Relaxed point defects in GeSi7O16 (P3121)

Each is one defect in a periodic cell, named by the atoms that it adds and removes. Nearby atoms may have rearranged, and its site needn't be the most stable one. Unless it was free, the lattice is the bulk crystal's, which may come from another functional.

One interstitial F atom (FGe3O48Si21, charge +2, atomic moments summing to 0.9 μB), loosely relaxed in r2SCAN:
73
Lattice="-4.9322 -8.5428 0 -9.8644 0 0 0 0 -10.8687" pbc="T T T"
O -12.022 -6.054 -10.305
O -4.607 -1.768 -10.258
O -7.095 -6.055 -10.173
O -9.426 -1.767 -10.221
O -9.551 -6.833 -9.797
O -7.001 -2.684 -9.796
O -4.605 -6.759 -9.678
O -2.164 -2.633 -9.581
Si -8.493 -2.632 -9.27
Si -11.012 -6.599 -9.19
Si -3.651 -2.283 -9.057
Si -6.063 -6.532 -9.025
O -11.55 -8.088 -8.698
O -9.124 -3.892 -8.546
O -6.564 -7.938 -8.378
O -4.219 -3.635 -8.392
O -10.987 -5.596 -7.916
F -8.325 -1.613 -7.89
O -3.591 -1.125 -7.93
O -5.979 -5.447 -7.814
Si -10.077 -4.397 -7.312
Ge -7.437 -0.076 -7.302
Si -2.618 -0.037 -7.252
Si -5.155 -4.198 -7.217
O -14.029 -7.877 -6.921
O -10.958 -3.196 -6.695
O -8.502 -7.459 -6.604
O -13.065 -6.874 -6.585
O -6.111 -3.025 -6.643
O -9.142 -4.953 -6.133
O -1.671 -0.71 -6.126
O -4.217 -4.627 -5.938
O -6.626 -0.571 -5.888
Si -8.582 -6.308 -5.474
Si -11.022 -2.107 -5.484
Si -6.089 -2.039 -5.355
Si -3.572 -5.871 -5.19
O -7.106 -5.963 -4.922
O -9.547 -1.879 -4.86
O -4.622 -1.808 -4.756
O -11.942 -5.789 -4.648
O -9.563 -6.823 -4.291
O -4.5 -6.773 -4.274
O -2.167 -2.58 -4.315
O -7.091 -2.564 -4.224
Si -10.969 -6.561 -3.558
Ge -6.128 -6.585 -3.622
Si -8.575 -2.322 -3.636
Si -3.602 -2.347 -3.613
O -6.67 -8.144 -3.088
O -4.12 -3.787 -3.056
O -11.618 -7.932 -3.023
O -9.063 -3.724 -3.003
O -8.541 -1.173 -2.495
O -3.552 -1.281 -2.385
O -10.839 -5.55 -2.318
O -6.094 -5.438 -2.317
Si -9.963 -4.303 -1.798
Si -5.063 -4.294 -1.827
Si -7.61 -0.024 -1.84
Si -2.673 -0.038 -1.833
O -8.464 -7.319 -1.284
O -10.99 -3.162 -1.304
O -5.939 -3.057 -1.294
O -13.475 -7.419 -1.186
O -6.672 -0.646 -0.665
O -4.145 -4.879 -0.636
O -9.016 -4.821 -0.58
O -1.75 -0.469 -0.568
Si -6.039 -2.009 -0.086
Si -8.513 -6.274 -0.041
Si -3.642 -6.286 -0.03
Ge -1.182 -2.007 -0.006

One interstitial Fe atom (FeGe3O48Si21, charge +2, atomic moments summing to 3.9 μB), relaxed in r2SCAN:
73
Lattice="-4.9322 -8.5428 0 -9.8644 0 0 0 0 -10.8687" pbc="T T T"
Si -6.089 -2.054 -10.838
O -9.427 -1.795 -10.255
O -7.134 -6.046 -10.177
O -12.094 -5.787 -10.247
O -4.637 -1.814 -10.201
Fe -8.452 -0.007 -9.966
O -4.641 -6.794 -9.753
O -9.652 -6.687 -9.779
O -7.052 -2.692 -9.685
O -2.166 -2.642 -9.598
Si -11.086 -6.407 -9.134
Si -6.131 -6.543 -9.021
Si -8.515 -2.499 -9.046
Si -3.641 -2.316 -9.01
O -11.783 -7.859 -8.725
O -6.553 -7.972 -8.411
O -9.158 -3.792 -8.408
O -4.158 -3.695 -8.369
O -8.503 -1.2 -8.037
O -5.983 -5.445 -7.862
O -3.564 -1.153 -7.903
O -11.041 -5.48 -7.824
Si -2.615 -0.022 -7.255
Ge -12.455 -8.529 -7.19
Si -10.105 -4.321 -7.181
Si -5.069 -4.3 -7.178
O -8.503 -7.387 -6.708
O -13.55 -7.358 -6.558
O -10.973 -3.115 -6.579
O -6.002 -3.128 -6.567
O -6.351 -0.553 -6.073
O -1.716 -0.624 -6.058
O -9.161 -4.927 -6.038
O -4.129 -4.882 -5.991
Si -8.533 -6.312 -5.502
Si -13.421 -6.251 -5.358
Si -5.976 -2 -5.407
Si -1.15 -1.989 -5.407
O -7.018 -6.008 -5.026
O -11.892 -6.158 -4.847
O -4.522 -1.78 -4.772
O -9.519 -1.719 -4.837
O -9.432 -6.876 -4.273
O -7.042 -2.387 -4.264
O -2.087 -2.508 -4.196
O -4.415 -6.746 -4.078
Si -8.523 -2.207 -3.658
Si -10.892 -6.601 -3.647
Ge -6.097 -6.539 -3.647
Si -3.561 -2.296 -3.579
O -6.676 -8.058 -3.032
O -4.162 -3.694 -3.02
O -9.01 -3.603 -3.022
O -11.426 -7.936 -2.879
O -10.832 -5.457 -2.518
O -8.482 -1.079 -2.473
O -6.214 -5.318 -2.395
O -3.55 -1.238 -2.342
Si -9.949 -4.268 -1.896
Si -5.19 -4.189 -1.887
Si -12.453 -8.527 -1.814
Si -7.603 -8.536 -1.801
O -11.02 -3.18 -1.347
O -6.053 -2.965 -1.283
O -8.521 -7.349 -1.2
O -13.366 -7.389 -1.035
O -9.037 -4.812 -0.666
O -4.307 -4.787 -0.657
O -1.69 -0.456 -0.573
O -6.807 -0.634 -0.446
Si -8.57 -6.226 -0.034
Si -3.663 -6.081 -0.038
Ge -1.215 -2.044 -0.049

One interstitial Fe atom (FeGe3O48Si21, charge +4, atomic moments summing to 3.9 μB), loosely relaxed in r2SCAN:
73
Lattice="-4.9322 -8.5428 0 -9.8644 0 0 0 0 -10.8687" pbc="T T T"
Si -8.544 -6.14 -10.862
Si -6.026 -1.972 -10.833
O -9.543 -1.945 -10.328
O -12.049 -6.02 -10.192
O -4.559 -1.761 -10.201
O -7.146 -5.756 -10.114
O -4.734 -6.741 -9.772
Fe -0.172 -0.112 -9.76
O -9.531 -6.688 -9.724
O -2.183 -2.808 -9.609
O -7.011 -2.49 -9.63
Si -10.977 -6.486 -9.063
Si -8.495 -2.38 -9.092
Si -6.166 -6.269 -8.979
Si -3.63 -2.333 -9.016
O -11.396 -7.938 -8.481
O -6.487 -7.872 -8.537
O -9.002 -3.623 -8.266
O -4.231 -3.646 -8.329
O -8.755 -0.893 -8.322
O -10.961 -5.359 -7.906
O -3.387 -1.152 -7.949
O -6.017 -5.365 -7.701
Si -7.472 -8.524 -7.282
Ge -12.544 -8.425 -7.278
Si -10.037 -4.266 -7.166
Si -5.077 -4.186 -7.072
O -8.392 -7.324 -6.771
O -13.61 -7.161 -6.749
O -10.929 -3.07 -6.558
O -5.991 -3.002 -6.486
O -1.544 -0.527 -6.149
O -9.17 -4.946 -6
O -4.129 -4.758 -5.904
O -6.817 -0.6 -5.929
Si -8.556 -6.339 -5.478
Si -13.441 -6.199 -5.43
Si -1.16 -1.927 -5.417
Si -6.128 -1.922 -5.298
O -11.906 -6.163 -4.931
O -7.088 -6.05 -4.876
O -9.567 -1.725 -4.733
O -4.721 -1.568 -4.581
O -9.52 -7.039 -4.372
O -2.25 -2.348 -4.311
O -4.418 -6.797 -4.182
O -7.105 -2.523 -4.16
Si -10.986 -6.759 -3.733
Ge -6.043 -6.575 -3.586
Si -8.594 -2.314 -3.574
Si -3.647 -2.188 -3.523
O -9.112 -3.763 -3.106
O -11.654 -8.059 -3.036
O -4.187 -3.612 -2.992
O -6.49 -8.116 -2.894
O -10.85 -5.689 -2.532
O -6.093 -5.388 -2.305
O -8.545 -1.271 -2.325
O -3.447 -1.217 -2.216
Si -10.038 -4.433 -1.984
Si -5.095 -4.222 -1.808
Si -7.573 -0.079 -1.792
Si -7.475 -8.53 -1.696
O -11.181 -3.332 -1.548
O -8.294 -7.302 -1.087
O -6.001 -3.089 -1.117
O -13.482 -7.526 -1.029
O -4.096 -4.857 -0.682
O -9.161 -4.811 -0.673
O -6.613 -0.613 -0.603
O -1.575 -0.578 -0.41
Ge -11.18 -2.355 -0.154
Si -13.439 -6.219 -0.062

One interstitial Fe atom (FeGe3O48Si21, atomic moments summing to 2 μB), loosely relaxed in r2SCAN:
73
Lattice="-4.9322 -8.5428 0 -9.8644 0 0 0 0 -10.8687" pbc="T T T"
Si -3.658 -6.324 -10.822
Si -6.057 -1.95 -10.794
Ge -1.478 -2.01 -10.635
Fe -3.083 -0.456 -10.313
O -7.203 -5.911 -10.24
O -9.61 -1.788 -10.243
O -12.078 -6.203 -10.133
O -4.602 -1.744 -10.023
O -9.547 -6.951 -9.925
O -4.765 -6.777 -9.722
O -7.122 -2.437 -9.693
O -2.187 -3.193 -9.378
Si -10.947 -6.696 -9.11
Si -6.227 -6.526 -9.095
Si -8.623 -2.305 -9.093
Si -3.58 -2.507 -8.892
O -6.883 -7.954 -8.581
O -11.304 -8.148 -8.49
O -9.084 -3.724 -8.477
O -4.458 -3.748 -8.379
O -10.816 -5.597 -7.938
O -6.155 -5.567 -7.789
O -8.628 -1.254 -7.849
O -3.475 -1.358 -7.715
Si -10 -4.352 -7.307
Ge -7.509 -0.076 -7.236
Si -2.582 -0.1 -7.213
Si -5.268 -4.368 -7.146
O -13.365 -7.221 -6.748
O -10.93 -3.242 -6.577
O -8.404 -7.525 -6.474
O -6.166 -3.2 -6.491
O -9.038 -4.95 -6.165
O -1.437 -0.654 -6.225
O -4.216 -4.872 -6.016
O -6.617 -0.661 -5.858
Si -13.355 -6.215 -5.482
Si -10.922 -2.048 -5.474
Si -8.476 -6.265 -5.45
Si -6.099 -2.094 -5.311
O -6.992 -5.816 -4.971
O -11.869 -5.993 -4.897
O -9.466 -1.85 -4.808
O -4.608 -1.86 -4.758
O -2.116 -2.388 -4.297
O -4.352 -6.82 -4.25
O -9.448 -6.687 -4.225
O -7.043 -2.602 -4.106
Ge -5.959 -6.434 -3.707
Si -10.941 -6.456 -3.638
Si -8.522 -2.262 -3.556
Si -3.553 -2.211 -3.585
O -6.695 -7.954 -3.3
O -11.473 -7.819 -2.95
O -4.009 -3.59 -2.877
O -9.104 -3.568 -2.832
O -10.988 -5.313 -2.502
O -8.413 -1.065 -2.485
O -3.565 -1.023 -2.47
O -5.949 -5.328 -2.357
Si -7.582 -8.301 -2.005
Si -12.412 -8.488 -1.812
Si -10.179 -4.125 -1.761
Si -4.955 -4.216 -1.728
O -8.508 -7.045 -1.479
O -11.204 -3.003 -1.253
O -13.407 -7.408 -1.143
O -5.874 -3.077 -1.056
O -6.515 -0.582 -0.654
O -1.693 -0.073 -0.747
O -4.055 -4.891 -0.573
O -9.324 -4.739 -0.512
Si -8.621 -6.127 -0.133

One interstitial Fe atom (FeGe3O48Si21, charge -2), loosely relaxed in r2SCAN:
73
Lattice="-4.9322 -8.5428 0 -9.8644 0 0 0 0 -10.8687" pbc="T T T"
Si -6.114 -1.699 -10.695
O -4.474 -1.867 -10.357
O -12.216 -5.867 -10.159
O -7.189 -5.871 -10.151
O -9.687 -6.564 -9.861
O -4.758 -6.876 -9.791
O -2.024 -2.616 -9.554
Si -6.155 -6.517 -9.068
Si -11.103 -6.373 -9.111
Si -8.274 -2.575 -9.054
O -6.612 -2.28 -9.144
Si -3.545 -2.337 -9.135
O -11.522 -7.816 -8.522
O -6.754 -7.866 -8.424
O -4.099 -3.695 -8.433
O -8.793 -1.221 -8.157
O -8.712 -3.755 -7.958
O -3.611 -1.194 -7.962
O -5.931 -5.461 -7.871
O -10.929 -5.279 -7.938
Ge -7.705 -0.079 -7.432
Si -5 -4.293 -7.257
Si -2.733 -0.035 -7.301
Si -9.966 -4.278 -7.105
O -8.657 -7.471 -6.665
O -13.628 -7.406 -6.628
O -5.943 -3.232 -6.513
O -10.894 -3.104 -6.495
O -4.005 -4.881 -6.114
O -6.696 -0.716 -6.145
O -1.827 -0.633 -6.097
O -9.352 -5.078 -5.847
Si -13.442 -6.294 -5.465
Si -8.702 -6.47 -5.396
Si -6.213 -2.074 -5.437
Si -1.294 -1.977 -5.376
O -11.931 -6.237 -4.904
O -7.19 -6.179 -4.908
O -4.849 -1.726 -4.658
O -9.775 -1.585 -4.627
O -7.35 -2.624 -4.425
O -2.394 -2.53 -4.313
O -9.588 -7.128 -4.219
O -4.504 -6.591 -4.175
Si -11.089 -6.852 -3.642
Ge -6.122 -6.464 -3.558
Si -8.709 -2.288 -3.62
Si -3.78 -2.173 -3.531
O -9.399 -3.682 -3.15
O -11.8 -8.148 -3.063
O -6.425 -7.994 -2.804
O -4.411 -3.423 -2.73
O -10.949 -5.721 -2.493
O -3.531 -0.976 -2.513
O -6.346 -5.155 -2.41
O -8.38 -1.411 -2.319
Si -10.289 -4.353 -1.963
Si -7.511 -8.516 -1.701
Si -5.363 -4.119 -1.619
Si -7.421 -0.204 -1.552
O -11.445 -3.408 -1.375
O -13.266 -7.393 -1.17
O -8.364 -7.23 -1.196
O -5.863 -0.439 -0.95
O -9.132 -4.747 -0.811
O -6.356 -3.101 -0.821
O -4.4 -4.967 -0.643
O -1.797 -0.647 -0.495
Fe -8.645 -2.738 -0.299
Si -8.585 -6.112 -0.067
Ge -10.789 -2.202 -0.067
Si -3.718 -6.304 -0.04
O -7.785 -1.07 -0.038

One interstitial Fe atom (FeGe3O48Si21, charge -4), loosely relaxed in r2SCAN:
73
Lattice="-4.9322 -8.5428 0 -9.8644 0 0 0 0 -10.8687" pbc="T T T"
Ge -1.09 -1.631 -10.667
Si -6.336 -1.839 -10.511
O -12.038 -5.926 -10.28
O -8.354 -1.956 -10.298
O -9.438 -6.645 -10.156
O -4.725 -1.602 -10.229
O -7.041 -6.405 -10.053
O -4.516 -7.135 -9.819
O -2.361 -2.59 -9.784
Si -10.761 -6.388 -9.32
Si -3.683 -2.031 -9.092
Fe -9.466 -0.68 -9.088
Si -5.885 -6.647 -9.021
Si -8.138 -2.871 -8.942
O -6.564 -2.43 -8.922
O -11.131 -7.824 -8.691
O -8.414 -4.391 -8.546
O -10.725 -5.18 -8.222
O -3.429 -0.676 -8.228
O -6.084 -7.979 -8.054
O -5.567 -5.367 -8.118
O -4.098 -3.192 -8.037
O -9.371 -2.388 -7.921
Ge -12.544 -8.416 -7.726
Si -9.792 -4.105 -7.406
Si -7.413 -8.496 -7.172
Si -5.015 -4.173 -7.168
O -12.775 -6.8 -6.945
O -8.148 -7.22 -6.547
O -6.232 -3.354 -6.505
O -11.035 -3.452 -6.403
O -6.587 -0.678 -6.414
O -8.975 -4.755 -6.133
O -2.058 -1.006 -6.054
O -4.169 -4.79 -5.943
Si -13.417 -6.269 -5.586
Si -6.337 -2.018 -5.598
Si -8.417 -6.07 -5.395
Si -1.526 -2.341 -5.306
O -4.702 -7.264 -5.077
O -4.985 -1.902 -4.719
O -7.072 -5.766 -4.619
O -7.536 -2.295 -4.586
O -12.241 -5.984 -4.488
O -10.102 -1.846 -4.461
O -9.64 -6.605 -4.44
O -2.65 -2.853 -4.224
Ge -5.751 -6.637 -3.577
Si -10.982 -6.398 -3.572
Si -8.777 -2.138 -3.615
Si -4.063 -2.444 -3.5
O -6.841 -8.165 -3.359
O -11.335 -7.84 -2.899
O -8.95 -3.552 -2.89
O -4.825 -3.66 -2.7
O -3.814 -1.207 -2.497
O -8.429 -0.972 -2.544
O -10.829 -5.259 -2.421
Si -7.739 -8.519 -2.074
Si -12.368 -8.461 -1.821
Si -9.928 -4.085 -1.709
O -8.568 -7.227 -1.535
O -6.8 -5.451 -1.441
Si -5.63 -4.353 -1.393
O -13.307 -7.248 -1.307
O -10.812 -2.874 -1.158
O -1.959 -0.418 -0.787
O -6.323 -3.09 -0.671
O -8.996 -4.675 -0.561
O -6.625 -0.504 -0.572
Si -8.207 -6.116 -0.358
O -4.404 -4.942 -0.442
Si -13.457 -6.271 -0.043

One interstitial Fe atom (FeGe3O48Si21, charge -3, atomic moments summing to 3 μB), loosely relaxed in r2SCAN:
73
Lattice="-4.9322 -8.5428 0 -9.8644 0 0 0 0 -10.8687" pbc="T T T"
Si -6.295 -2.125 -10.6
O -6.841 -5.94 -10.399
O -11.897 -5.844 -10.398
O -4.737 -1.972 -10.182
O -2.157 -2.637 -9.802
O -4.467 -6.672 -9.672
O -9.278 -5.923 -9.741
O -7.184 -2.986 -9.495
Fe -7.401 -0.115 -9.539
O -9.018 -1.048 -9.367
Si -10.77 -6.346 -9.303
O -10.676 -7.917 -9.245
Si -5.975 -6.449 -9.122
Si -3.557 -2.343 -9.147
Si -8.4 -2.312 -8.578
O -6.557 -7.814 -8.482
O -9.419 -3.564 -8.365
O -4.002 -3.67 -8.31
O -3.51 -1.103 -8.094
O -11.077 -5.509 -7.924
O -5.968 -5.342 -7.933
Si -7.55 -8.518 -7.415
Ge -12.578 -8.491 -7.165
Si -10.246 -4.31 -7.226
Si -4.987 -4.272 -7.198
O -8.097 -1.807 -7.062
O -8.482 -7.35 -6.806
O -11.213 -3.267 -6.455
O -5.804 -3.084 -6.497
O -1.845 -0.673 -6.175
O -4.133 -5.043 -6.06
O -9.25 -4.949 -6.109
O -13.894 -7.741 -6.046
O -6.332 -0.367 -5.922
Si -8.607 -6.324 -5.577
Si -1.378 -2.02 -5.421
Si -6.114 -1.879 -5.445
Si -3.707 -6.393 -5.274
O -7.128 -5.998 -4.983
O -12.005 -6.22 -4.866
O -9.802 -1.687 -4.809
O -4.756 -1.71 -4.572
O -9.518 -6.98 -4.414
O -7.252 -2.424 -4.416
O -2.35 -2.455 -4.209
O -4.505 -6.49 -3.858
Si -8.706 -2.236 -3.776
Si -10.977 -6.772 -3.748
Ge -6.223 -6.509 -3.565
Si -3.762 -2.247 -3.451
O -9.212 -3.682 -3.294
O -11.532 -8.106 -3.024
O -6.826 -8.051 -3.041
O -4.369 -3.632 -2.891
O -10.814 -5.675 -2.594
O -8.624 -1.148 -2.566
O -6.346 -5.331 -2.286
O -3.655 -1.185 -2.239
Si -10.074 -4.332 -2.072
Si -7.604 -0.107 -1.873
Si -5.258 -4.269 -1.699
Si -2.641 -0.049 -1.672
O -11.212 -3.358 -1.546
O -13.337 -7.413 -1.192
O -8.869 -4.791 -1.072
O -8.456 -7.365 -1.046
O -6.186 -3.211 -0.965
O -4.199 -4.96 -0.707
O -6.772 -0.841 -0.709
O -1.59 -0.581 -0.626
Si -8.339 -6.003 -0.162
Ge -10.604 -2.206 -0.1
Si -13.371 -6.249 -0.047

One interstitial Fe atom (FeGe3O48Si21, charge -1, atomic moments summing to 2.9 μB), loosely relaxed in r2SCAN:
73
Lattice="-4.9322 -8.5428 0 -9.8644 0 0 0 0 -10.8687" pbc="T T T"
Si -3.688 -6.339 -10.839
Si -6.017 -1.966 -10.759
Ge -1.381 -2.108 -10.54
O -9.435 -1.968 -10.325
O -7.231 -5.894 -10.247
Fe -2.868 -0.467 -10.234
O -12.112 -6.216 -10.145
O -4.563 -1.712 -10.074
O -9.578 -6.886 -9.869
O -4.787 -6.779 -9.732
O -7.004 -2.524 -9.606
O -2.059 -3.356 -9.285
Si -10.994 -6.679 -9.097
Si -6.239 -6.476 -9.101
Si -8.536 -2.405 -9.089
Si -3.409 -2.442 -8.973
O -11.349 -8.141 -8.493
O -6.894 -7.87 -8.52
O -9.056 -3.795 -8.44
O -4.383 -3.655 -8.435
O -10.898 -5.607 -7.896
O -8.611 -1.323 -7.86
O -6.112 -5.471 -7.841
O -3.445 -1.361 -7.675
Si -10.062 -4.352 -7.307
Si -5.177 -4.293 -7.219
Ge -7.533 -0.109 -7.242
Si -2.589 -0.083 -7.19
O -13.426 -7.287 -6.729
O -10.946 -3.209 -6.574
O -6.086 -3.169 -6.496
O -8.431 -7.526 -6.443
O -1.421 -0.613 -6.205
O -9.14 -4.96 -6.133
O -4.155 -4.867 -6.082
O -6.613 -0.654 -5.862
Si -13.385 -6.233 -5.502
Si -10.928 -2.021 -5.471
Si -8.525 -6.256 -5.438
Si -6.074 -2.077 -5.31
O -7.047 -5.745 -5.001
O -11.903 -6.063 -4.888
O -9.464 -1.84 -4.812
O -4.607 -1.815 -4.712
O -4.421 -6.775 -4.268
O -2.116 -2.364 -4.29
O -9.478 -6.705 -4.209
O -7.044 -2.608 -4.132
Ge -6.033 -6.394 -3.736
Si -10.97 -6.498 -3.62
Si -8.524 -2.289 -3.569
Si -3.542 -2.187 -3.551
O -6.85 -7.886 -3.397
O -11.487 -7.864 -2.924
O -9.116 -3.615 -2.89
O -4.01 -3.585 -2.882
O -11.016 -5.337 -2.508
O -8.422 -1.106 -2.484
O -5.994 -5.284 -2.391
O -3.546 -1.022 -2.426
Si -7.604 -8.245 -2.005
Si -12.435 -8.531 -1.785
Si -10.183 -4.146 -1.784
Si -4.976 -4.205 -1.743
O -8.628 -7.058 -1.471
O -11.184 -3.029 -1.258
O -13.424 -7.423 -1.157
O -5.886 -3.065 -1.068
O -6.574 -8.385 -0.823
O -4.09 -4.914 -0.6
O -6.584 -0.62 -0.599
O -9.319 -4.742 -0.541
Si -8.658 -6.139 -0.125

One interstitial Fe atom (FeGe3O48Si21, charge +1, atomic moments summing to 3 μB), loosely relaxed in r2SCAN:
73
Lattice="-4.9322 -8.5428 0 -9.8644 0 0 0 0 -10.8687" pbc="T T T"
Ge -1.169 -1.974 -10.856
Si -6.158 -2.018 -10.828
O -12.047 -5.896 -10.256
O -7.094 -6.028 -10.202
O -4.7 -1.766 -10.201
O -9.491 -1.631 -10.006
Fe -13.273 -8.512 -9.753
O -4.623 -6.784 -9.777
O -9.58 -6.716 -9.77
O -7.129 -2.613 -9.66
O -2.227 -2.634 -9.654
Si -11.036 -6.511 -9.134
Si -6.096 -6.531 -9.042
Si -3.681 -2.28 -9.041
Si -8.564 -2.498 -8.913
O -11.597 -8.001 -8.724
O -9.273 -3.892 -8.564
O -6.541 -7.954 -8.426
O -4.186 -3.657 -8.39
O -5.968 -5.437 -7.872
O -3.563 -1.12 -7.932
O -11.051 -5.575 -7.824
O -8.486 -1.709 -7.493
Ge -7.679 -0.104 -7.3
Si -2.591 -0.019 -7.271
Si -10.122 -4.377 -7.248
Si -5.065 -4.278 -7.184
O -8.439 -7.386 -6.668
O -13.555 -7.34 -6.621
O -10.993 -3.188 -6.603
O -5.985 -3.116 -6.558
O -9.121 -4.919 -6.114
O -1.689 -0.675 -6.109
O -6.435 -0.508 -6.123
O -4.102 -4.867 -6.023
Si -8.511 -6.277 -5.499
Si -6.029 -1.927 -5.455
Si -13.407 -6.26 -5.417
Si -11.045 -2.054 -5.438
O -7.02 -5.935 -4.974
O -11.898 -6.123 -4.856
O -9.6 -1.771 -4.783
O -4.583 -1.704 -4.776
O -9.435 -6.811 -4.277
O -2.175 -2.543 -4.258
O -7.071 -2.355 -4.298
O -4.411 -6.759 -4.141
Si -10.904 -6.563 -3.655
Si -8.534 -2.205 -3.658
Ge -6.063 -6.53 -3.641
Si -3.624 -2.268 -3.609
O -6.666 -8.059 -3.066
O -8.951 -3.619 -3.005
O -4.23 -3.647 -3.013
O -11.412 -7.917 -2.906
O -10.845 -5.403 -2.526
O -8.492 -1.061 -2.492
O -3.545 -1.217 -2.365
O -6.143 -5.375 -2.327
Si -9.919 -4.25 -1.884
Si -12.475 -8.483 -1.845
Si -7.585 -8.529 -1.824
Si -5.171 -4.193 -1.827
O -10.895 -3.093 -1.302
O -13.378 -7.278 -1.211
O -8.491 -7.33 -1.228
O -6.091 -3.015 -1.214
O -9.026 -4.826 -0.664
O -4.227 -4.755 -0.625
O -1.684 -0.428 -0.585
O -6.823 -0.608 -0.503
Si -3.627 -6.12 -0.068
Si -8.535 -6.229 -0.039

One interstitial Fe atom (FeGe3O48Si21, charge +3, atomic moments summing to 4.8 μB), loosely relaxed in r2SCAN:
73
Lattice="-4.9322 -8.5428 0 -9.8644 0 0 0 0 -10.8687" pbc="T T T"
Si -6.051 -1.966 -10.853
O -9.56 -1.939 -10.321
O -12.077 -6.013 -10.201
O -4.587 -1.758 -10.209
O -7.174 -5.775 -10.117
O -9.565 -6.695 -9.751
O -4.753 -6.741 -9.792
Fe -0.178 -0.111 -9.744
O -2.205 -2.807 -9.647
O -7.031 -2.502 -9.647
Si -11.004 -6.49 -9.076
Si -8.508 -2.391 -9.091
Si -6.181 -6.272 -8.988
Si -3.645 -2.331 -9.035
O -11.434 -7.942 -8.503
O -6.487 -7.872 -8.527
O -9.024 -3.64 -8.282
O -4.231 -3.645 -8.341
O -8.762 -0.91 -8.311
O -3.391 -1.143 -7.981
O -10.977 -5.371 -7.918
O -6.022 -5.353 -7.725
Si -7.487 -8.533 -7.275
Ge -12.548 -8.431 -7.265
Si -10.064 -4.275 -7.17
Si -5.082 -4.177 -7.08
O -8.41 -7.331 -6.782
O -13.625 -7.178 -6.743
O -10.968 -3.082 -6.585
O -6.001 -3.002 -6.501
O -1.567 -0.551 -6.148
O -9.181 -4.948 -6.011
O -4.134 -4.768 -5.923
O -6.777 -0.593 -5.939
Si -8.562 -6.339 -5.487
Si -3.583 -6.204 -5.428
Si -1.148 -1.953 -5.42
Si -6.108 -1.93 -5.294
O -11.907 -6.174 -4.952
O -7.081 -6.06 -4.916
O -9.541 -1.746 -4.789
O -4.674 -1.579 -4.639
O -9.514 -7.03 -4.369
O -2.206 -2.372 -4.285
O -4.417 -6.776 -4.17
O -7.081 -2.5 -4.151
Si -10.986 -6.755 -3.748
Ge -6.049 -6.559 -3.609
Si -8.58 -2.299 -3.607
Si -3.63 -2.191 -3.556
O -9.102 -3.746 -3.117
O -11.648 -8.051 -3.036
O -4.19 -3.606 -3.007
O -6.503 -8.097 -2.91
O -10.858 -5.673 -2.553
O -8.572 -1.254 -2.353
O -6.117 -5.368 -2.331
O -3.453 -1.218 -2.237
Si -10.032 -4.424 -2.012
Si -5.114 -4.21 -1.834
Si -7.595 -0.083 -1.814
Si -7.486 -8.529 -1.723
O -11.179 -3.331 -1.56
O -13.496 -7.511 -1.059
O -8.312 -7.31 -1.099
O -6.015 -3.078 -1.137
O -9.167 -4.814 -0.692
O -4.121 -4.848 -0.696
O -6.648 -0.604 -0.602
O -1.582 -0.568 -0.428
Ge -11.187 -2.342 -0.177
Si -3.594 -6.212 -0.088
Si -8.569 -6.148 -0.01
